Relaxed structures from a DFT study of the ligand transfer F* + SiCl2(CH3)2 → Cl* + SiFCl(CH3)2, which hands Cl to a top Ga atom (originally bonded to 5 F) on GaF3(01-12) at its fivefold site

They can include metastable forms and reference structures, such as a clean host or a free molecule. Learned potentials proposed many of the starting structures, and made any amorphous part.

A slab (C2Cl2F144Ga48H6Si), relaxed in r2SCAN+rVV10 with the first 56 atoms held:
203
Lattice="14.2072 0 0 0.9766 14.1736 0 0 0 27.5" pbc="T T F"
F 6.819 0.623 6
F 13.922 0.623 6
F 3.511 4.167 6.001
F 10.614 4.166 6
F 7.306 7.71 6
F 14.411 7.71 6
F 3.999 11.253 6
F 11.103 11.253 6
F 2.131 0.551 7.268
F 9.235 0.551 7.268
F 4.355 1.89 7.332
F 11.459 1.89 7.331
F 5.927 4.095 7.269
F 13.031 4.095 7.268
F 1.047 5.433 7.332
F 8.151 5.433 7.331
F 2.62 7.638 7.269
F 9.723 7.638 7.268
F 4.843 8.977 7.332
F 11.947 8.977 7.331
F 6.415 11.182 7.269
F 13.519 11.181 7.269
F 1.536 12.52 7.332
F 8.639 12.52 7.331
Ga 0.254 0.226 7.605
Ga 7.357 0.226 7.605
Ga 4.05 3.77 7.606
Ga 11.153 3.77 7.605
Ga 0.742 7.313 7.606
Ga 7.846 7.313 7.605
Ga 4.538 10.857 7.605
Ga 11.642 10.857 7.605
Ga 3.792 0.278 8.02
Ga 10.896 0.278 8.02
Ga 0.484 3.821 8.02
Ga 7.588 3.821 8.02
Ga 4.28 7.365 8.02
Ga 11.384 7.365 8.02
Ga 0.973 10.908 8.02
Ga 8.076 10.908 8.02
F 7.137 2.047 8.249
F 14.241 2.047 8.249
F 2.252 3.317 8.225
F 9.355 3.317 8.225
F 3.829 5.591 8.25
F 10.933 5.591 8.249
F 6.048 6.86 8.226
F 13.151 6.86 8.225
F 7.626 9.134 8.249
F 14.729 9.134 8.25
F 2.74 10.403 8.225
F 9.844 10.403 8.225
F 4.318 12.678 8.249
F 11.421 12.678 8.249
F 6.536 13.947 8.225
F 13.639 13.947 8.225
F 4.572 3.445 9.466
F 11.675 3.443 9.461
F 1.233 7.02 9.508
F 8.375 6.989 9.46
F 5.064 10.535 9.463
F 12.162 10.533 9.466
F 1.753 14.07 9.46
F 8.855 14.078 9.466
F 3.42 0.88 9.71
F 10.518 0.879 9.709
F 7.215 4.423 9.71
F 14.319 4.417 9.71
F 3.912 7.967 9.708
F 11.028 7.975 9.71
F 7.704 11.512 9.709
F 14.801 11.497 9.712
F 6.264 7.975 10.846
F 2.949 11.514 10.847
F 5.77 0.887 10.861
F 12.869 0.884 10.852
F 1.016 2.234 10.86
F 8.117 2.244 10.875
F 2.465 4.421 10.861
F 9.565 4.427 10.854
F 4.827 5.779 10.867
F 11.915 5.786 10.867
F 13.377 7.984 10.936
F 1.498 9.317 10.933
F 8.61 9.334 10.868
F 10.051 11.519 10.857
F 5.299 12.875 10.871
F 12.398 12.874 10.871
Ga 0.468 0.463 11.208
Ga 7.573 0.468 11.218
Ga 4.268 4.012 11.219
Ga 11.371 4.01 11.211
Ga 8.064 7.556 11.208
Ga 4.751 11.097 11.214
Ga 11.855 11.096 11.216
Ga 0.969 7.541 11.316
Ga 4.026 0.473 11.479
Ga 11.129 0.473 11.477
Ga 0.721 4.003 11.475
Ga 7.823 4.018 11.477
Ga 4.524 7.556 11.472
Ga 11.622 7.561 11.476
Ga 1.205 11.1 11.476
Ga 8.31 11.104 11.478
F 2.217 0.052 11.825
F 9.32 0.054 11.829
F 3.737 2.301 11.841
F 10.834 2.3 11.837
F 6.016 3.595 11.831
F 13.114 3.58 11.817
F 7.534 5.847 11.838
F 2.737 7.1 11.825
F 9.811 7.138 11.814
F 4.226 9.386 11.831
F 11.318 9.391 11.844
F 6.502 10.687 11.826
F 13.599 10.692 11.837
F 0.908 12.932 11.827
F 8.018 12.933 11.841
F 0.417 5.814 11.855
F 0.093 1.099 12.974
F 7.209 1.104 12.991
F 3.902 4.647 12.993
F 10.994 4.644 12.978
F 7.7 8.197 12.974
F 4.391 11.746 12.979
F 11.475 11.742 12.982
F 0.689 8.086 13.125
F 4.572 0.139 13.235
F 11.661 0.127 13.234
F 1.264 3.628 13.224
F 8.358 3.677 13.235
F 5.083 7.207 13.218
F 12.145 7.205 13.228
F 1.766 10.792 13.218
F 8.845 10.765 13.237
F 2.482 1.029 14.438
F 13.369 4.557 14.412
F 10.07 8.128 14.406
F 5.367 9.538 14.4
F 13.858 11.695 14.438
F 2.057 13.073 14.443
F 9.582 1.02 14.47
F 11.963 2.43 14.468
F 4.847 2.451 14.495
F 6.273 4.568 14.469
F 1.53 5.924 14.467
F 8.68 5.98 14.47
F 3.011 8.112 14.464
F 12.437 9.538 14.501
F 6.767 11.663 14.472
F 9.136 13.07 14.486
Ga 0.68 0.686 14.656
Ga 7.777 0.696 14.681
Ga 11.575 4.228 14.661
Ga 4.465 4.253 14.688
Ga 8.277 7.778 14.657
Ga 4.962 11.321 14.666
Ga 12.063 11.341 14.662
Ga 1.228 7.728 14.921
Ga 4.275 0.678 15.092
Ga 11.389 0.674 15.095
Ga 0.962 4.198 15.069
Ga 8.08 4.222 15.091
Ga 4.798 7.786 15.065
Ga 11.849 7.759 15.057
Ga 1.463 11.323 15.06
Ga 8.565 11.301 15.099
F 6.645 7.301 15.336
F 13.244 0.225 15.355
F 6.131 0.25 15.378
F 0.516 2.346 15.42
F 7.622 2.372 15.437
F 2.825 3.801 15.398
F 9.934 3.769 15.362
F 4.324 5.935 15.443
F 11.405 5.897 15.43
F 13.66 7.324 15.383
F 8.12 9.445 15.434
F 0.935 9.531 15.357
F 3.321 10.863 15.361
F 10.423 10.879 15.371
F 4.797 12.998 15.422
F 11.898 13.003 15.446
F 3.907 1.224 16.704
F 11.057 1.239 16.707
F 0.508 4.65 16.694
F 7.749 4.788 16.703
F 11.444 8.274 16.684
F 4.611 8.424 16.677
F 8.228 11.848 16.717
F 1.148 11.914 16.675
Cl 1.882 7.346 17.188
H 13.3 9.459 17.436
H 12.786 6.382 17.817
H 14.734 10.215 18.184
C 13.936 9.486 18.322
C 13.369 6.422 18.736
Si 14.569 7.805 18.684
H 13.871 5.467 18.881
H 13.314 9.8 19.164
H 12.684 6.601 19.569
Cl 1.529 7.81 20.356

A slab (C2Cl2F144Ga48H6Si), relaxed in r2SCAN+rVV10 with the first 56 atoms held:
203
Lattice="14.2072 0 0 0.9766 14.1736 0 0 0 27.5" pbc="T T F"
F 6.819 0.623 6
F 13.922 0.623 6
F 3.511 4.167 6.001
F 10.614 4.166 6
F 7.306 7.71 6
F 14.411 7.71 6
F 3.999 11.253 6
F 11.103 11.253 6
F 2.131 0.551 7.268
F 9.235 0.551 7.268
F 4.355 1.89 7.332
F 11.459 1.89 7.331
F 5.927 4.095 7.269
F 13.031 4.095 7.268
F 1.047 5.433 7.332
F 8.151 5.433 7.331
F 2.62 7.638 7.269
F 9.723 7.638 7.268
F 4.843 8.977 7.332
F 11.947 8.977 7.331
F 6.415 11.182 7.269
F 13.519 11.181 7.269
F 1.536 12.52 7.332
F 8.639 12.52 7.331
Ga 0.254 0.226 7.605
Ga 7.357 0.226 7.605
Ga 4.05 3.77 7.606
Ga 11.153 3.77 7.605
Ga 0.742 7.313 7.606
Ga 7.846 7.313 7.605
Ga 4.538 10.857 7.605
Ga 11.642 10.857 7.605
Ga 3.792 0.278 8.02
Ga 10.896 0.278 8.02
Ga 0.484 3.821 8.02
Ga 7.588 3.821 8.02
Ga 4.28 7.365 8.02
Ga 11.384 7.365 8.02
Ga 0.973 10.908 8.02
Ga 8.076 10.908 8.02
F 7.137 2.047 8.249
F 14.241 2.047 8.249
F 2.252 3.317 8.225
F 9.355 3.317 8.225
F 3.829 5.591 8.25
F 10.933 5.591 8.249
F 6.048 6.86 8.226
F 13.151 6.86 8.225
F 7.626 9.134 8.249
F 14.729 9.134 8.25
F 2.74 10.403 8.225
F 9.844 10.403 8.225
F 4.318 12.678 8.249
F 11.421 12.678 8.249
F 6.536 13.947 8.225
F 13.639 13.947 8.225
F 4.573 3.445 9.466
F 11.675 3.444 9.462
F 1.233 7.02 9.509
F 8.375 6.988 9.46
F 5.064 10.535 9.463
F 12.164 10.533 9.464
F 1.754 14.07 9.461
F 8.856 14.078 9.466
F 3.42 0.879 9.711
F 10.519 0.88 9.709
F 7.215 4.423 9.71
F 14.319 4.417 9.71
F 3.912 7.966 9.709
F 11.028 7.975 9.71
F 7.702 11.512 9.709
F 14.803 11.497 9.713
F 6.263 7.974 10.846
F 2.95 11.514 10.849
F 5.771 0.887 10.862
F 12.871 0.885 10.854
F 1.017 2.234 10.861
F 8.118 2.244 10.874
F 2.465 4.42 10.861
F 9.565 4.428 10.855
F 4.828 5.779 10.869
F 11.915 5.787 10.868
F 13.376 7.984 10.936
F 1.498 9.316 10.934
F 8.608 9.333 10.866
F 10.051 11.519 10.854
F 5.299 12.874 10.872
F 12.399 12.875 10.869
Ga 0.469 0.463 11.21
Ga 7.574 0.469 11.218
Ga 4.269 4.011 11.219
Ga 11.371 4.011 11.212
Ga 8.063 7.556 11.208
Ga 4.751 11.096 11.215
Ga 11.855 11.098 11.213
Ga 0.969 7.541 11.316
Ga 4.027 0.472 11.48
Ga 11.13 0.474 11.477
Ga 0.721 4.003 11.476
Ga 7.823 4.018 11.477
Ga 4.524 7.555 11.474
Ga 11.621 7.562 11.476
Ga 1.205 11.099 11.477
Ga 8.31 11.105 11.476
F 2.218 0.05 11.826
F 9.321 0.055 11.83
F 3.738 2.299 11.841
F 10.835 2.301 11.837
F 6.017 3.595 11.831
F 13.115 3.58 11.818
F 7.533 5.847 11.837
F 2.737 7.1 11.826
F 9.81 7.138 11.813
F 4.227 9.385 11.834
F 11.316 9.393 11.842
F 6.503 10.687 11.825
F 13.598 10.692 11.836
F 0.909 12.932 11.828
F 8.018 12.933 11.839
F 0.417 5.813 11.855
F 0.097 1.098 12.977
F 7.211 1.107 12.99
F 3.901 4.644 12.992
F 10.994 4.644 12.979
F 7.697 8.197 12.974
F 4.392 11.743 12.982
F 11.475 11.747 12.976
F 0.689 8.084 13.125
F 4.573 0.136 13.236
F 11.662 0.129 13.235
F 1.264 3.627 13.225
F 8.359 3.678 13.235
F 5.083 7.208 13.221
F 12.14 7.209 13.23
F 1.769 10.792 13.219
F 8.845 10.764 13.234
F 2.486 1.027 14.444
F 13.37 4.558 14.416
F 10.066 8.128 14.407
F 5.364 9.534 14.418
F 13.86 11.695 14.432
F 2.061 13.072 14.448
F 9.585 1.02 14.475
F 4.85 2.446 14.492
F 11.964 2.433 14.473
F 6.273 4.566 14.469
F 1.53 5.922 14.469
F 8.675 5.982 14.468
F 3.008 8.11 14.466
F 12.439 9.541 14.496
F 6.767 11.658 14.475
F 9.138 13.071 14.471
Ga 0.683 0.685 14.659
Ga 7.781 0.696 14.679
Ga 4.466 4.247 14.686
Ga 11.575 4.231 14.663
Ga 8.273 7.78 14.658
Ga 4.961 11.319 14.669
Ga 12.065 11.344 14.656
Ga 1.226 7.726 14.922
Ga 4.28 0.675 15.094
Ga 11.393 0.674 15.097
Ga 0.963 4.196 15.07
Ga 8.081 4.223 15.092
Ga 4.793 7.778 15.07
Ga 11.845 7.767 15.06
Ga 1.462 11.323 15.062
Ga 8.569 11.305 15.094
F 6.644 7.304 15.342
F 6.137 0.247 15.377
F 13.246 0.222 15.355
F 0.516 2.345 15.424
F 7.623 2.372 15.436
F 2.826 3.793 15.395
F 9.934 3.772 15.364
F 4.321 5.927 15.441
F 11.403 5.902 15.43
F 13.656 7.324 15.38
F 8.12 9.449 15.434
F 0.937 9.529 15.354
F 3.319 10.864 15.367
F 10.426 10.879 15.359
F 4.801 12.995 15.427
F 11.899 13.003 15.444
F 3.92 1.219 16.708
F 11.065 1.236 16.712
F 0.513 4.647 16.697
F 7.747 4.791 16.703
F 11.439 8.289 16.684
F 4.591 8.395 16.687
F 1.139 11.908 16.678
F 8.254 11.866 16.711
Cl 1.867 7.345 17.197
H 13.389 9.501 17.349
H 12.788 6.351 17.73
C 13.92 9.487 18.3
H 14.728 10.217 18.279
C 13.314 6.418 18.681
Si 14.522 7.794 18.665
H 13.802 5.466 18.885
H 13.207 9.77 19.079
H 12.579 6.626 19.463
Cl 1.439 7.779 20.366

A slab (C2Cl2F144Ga48H6Si), relaxed in r2SCAN+rVV10 with the first 56 atoms held:
203
Lattice="14.2072 0 0 0.9766 14.1736 0 0 0 27.5" pbc="T T F"
F 6.819 0.623 6
F 13.922 0.623 6
F 3.511 4.167 6.001
F 10.614 4.166 6
F 7.306 7.71 6
F 14.411 7.71 6
F 3.999 11.253 6
F 11.103 11.253 6
F 2.131 0.551 7.268
F 9.235 0.551 7.268
F 4.355 1.89 7.332
F 11.459 1.89 7.331
F 5.927 4.095 7.269
F 13.031 4.095 7.268
F 1.047 5.433 7.332
F 8.151 5.433 7.331
F 2.62 7.638 7.269
F 9.723 7.638 7.268
F 4.843 8.977 7.332
F 11.947 8.977 7.331
F 6.415 11.182 7.269
F 13.519 11.181 7.269
F 1.536 12.52 7.332
F 8.639 12.52 7.331
Ga 0.254 0.226 7.605
Ga 7.357 0.226 7.605
Ga 4.05 3.77 7.606
Ga 11.153 3.77 7.605
Ga 0.742 7.313 7.606
Ga 7.846 7.313 7.605
Ga 4.538 10.857 7.605
Ga 11.642 10.857 7.605
Ga 3.792 0.278 8.02
Ga 10.896 0.278 8.02
Ga 0.484 3.821 8.02
Ga 7.588 3.821 8.02
Ga 4.28 7.365 8.02
Ga 11.384 7.365 8.02
Ga 0.973 10.908 8.02
Ga 8.076 10.908 8.02
F 7.137 2.047 8.249
F 14.241 2.047 8.249
F 2.252 3.317 8.225
F 9.355 3.317 8.225
F 3.829 5.591 8.25
F 10.933 5.591 8.249
F 6.048 6.86 8.226
F 13.151 6.86 8.225
F 7.626 9.134 8.249
F 14.729 9.134 8.25
F 2.74 10.403 8.225
F 9.844 10.403 8.225
F 4.318 12.678 8.249
F 11.421 12.678 8.249
F 6.536 13.947 8.225
F 13.639 13.947 8.225
F 4.574 3.444 9.464
F 11.676 3.444 9.462
F 1.233 7.019 9.508
F 8.375 6.988 9.46
F 5.062 10.536 9.464
F 12.162 10.535 9.466
F 1.753 14.07 9.46
F 8.855 14.078 9.466
F 3.42 0.879 9.711
F 10.519 0.88 9.709
F 7.215 4.423 9.71
F 14.315 4.42 9.707
F 3.911 7.966 9.708
F 11.03 7.972 9.711
F 7.703 11.513 9.709
F 14.805 11.495 9.714
F 6.263 7.974 10.846
F 5.77 0.888 10.861
F 12.87 0.885 10.853
F 1.015 2.234 10.856
F 8.118 2.244 10.874
F 2.465 4.42 10.856
F 9.566 4.428 10.854
F 4.827 5.778 10.867
F 11.917 5.786 10.868
F 13.377 7.983 10.938
F 1.499 9.316 10.936
F 8.609 9.334 10.867
F 2.949 11.514 10.851
F 10.051 11.52 10.857
F 5.299 12.875 10.872
F 12.398 12.875 10.872
Ga 0.468 0.462 11.209
Ga 7.573 0.468 11.218
Ga 4.269 4.011 11.216
Ga 11.372 4.011 11.211
Ga 8.065 7.556 11.208
Ga 4.75 11.097 11.216
Ga 11.855 11.097 11.218
Ga 0.969 7.541 11.316
Ga 4.027 0.472 11.48
Ga 11.129 0.474 11.477
Ga 0.72 4.003 11.467
Ga 7.824 4.018 11.477
Ga 4.523 7.555 11.472
Ga 11.623 7.561 11.48
Ga 1.205 11.099 11.481
Ga 8.31 11.105 11.478
F 2.217 0.053 11.826
F 9.32 0.057 11.83
F 3.737 2.301 11.84
F 10.835 2.302 11.836
F 6.017 3.595 11.83
F 13.116 3.583 11.821
F 7.534 5.846 11.838
F 2.737 7.1 11.826
F 9.811 7.136 11.813
F 4.225 9.384 11.832
F 11.315 9.391 11.841
F 6.502 10.687 11.825
F 13.599 10.69 11.835
F 0.909 12.932 11.829
F 8.017 12.934 11.841
F 0.42 5.811 11.855
F 0.097 1.1 12.975
F 7.208 1.107 12.99
F 3.897 4.646 12.99
F 10.997 4.648 12.979
F 7.699 8.197 12.972
F 4.392 11.745 12.982
F 11.477 11.744 12.982
F 0.689 8.08 13.126
F 4.572 0.14 13.236
F 11.663 0.133 13.235
F 1.266 3.622 13.216
F 8.365 3.676 13.233
F 5.075 7.204 13.22
F 12.148 7.202 13.232
F 1.765 10.789 13.225
F 8.844 10.766 13.236
F 2.484 1.029 14.44
F 6.28 4.569 14.447
F 13.373 4.553 14.44
F 10.073 8.124 14.4
F 5.36 9.534 14.397
F 13.859 11.695 14.43
F 2.059 13.068 14.447
F 9.582 1.021 14.472
F 4.854 2.449 14.492
F 11.957 2.437 14.469
F 1.53 5.919 14.465
F 8.684 5.979 14.47
F 3.005 8.103 14.488
F 12.442 9.538 14.47
F 6.764 11.657 14.474
F 9.133 13.073 14.482
Ga 0.682 0.679 14.657
Ga 7.776 0.697 14.68
Ga 11.57 4.236 14.663
Ga 4.475 4.252 14.678
Ga 8.283 7.779 14.654
Ga 4.958 11.318 14.67
Ga 12.067 11.336 14.664
Ga 1.216 7.721 14.923
Ga 0.975 4.189 15.049
Ga 4.276 0.677 15.095
Ga 11.389 0.674 15.095
Ga 8.08 4.224 15.087
Ga 4.802 7.782 15.067
Ga 11.858 7.772 15.064
Ga 1.457 11.314 15.072
Ga 8.566 11.302 15.098
F 6.651 7.298 15.329
F 13.245 0.232 15.357
F 6.131 0.252 15.381
F 0.523 2.346 15.421
F 7.621 2.374 15.433
F 2.834 3.797 15.391
F 9.932 3.777 15.371
F 4.338 5.926 15.447
F 11.406 5.905 15.435
F 13.662 7.303 15.389
F 8.119 9.446 15.43
F 0.929 9.519 15.36
F 3.32 10.861 15.368
F 10.423 10.88 15.365
F 4.798 12.999 15.426
F 11.9 13.004 15.442
F 3.906 1.237 16.704
F 11.063 1.247 16.707
F 0.563 4.651 16.693
F 7.728 4.786 16.697
F 11.439 8.34 16.665
F 4.639 8.423 16.681
F 1.127 11.921 16.672
F 8.227 11.859 16.712
Cl 1.942 7.408 17.206
H 13.052 5.752 17.797
H 12.808 7.462 18.221
C 13.236 6.516 18.55
H 1.665 4.374 18.749
Si 0.816 6.661 18.918
C 1.762 5.185 19.469
H 12.736 6.226 19.479
H 2.816 5.43 19.604
Cl 1.111 8.185 20.248
H 1.364 4.858 20.433
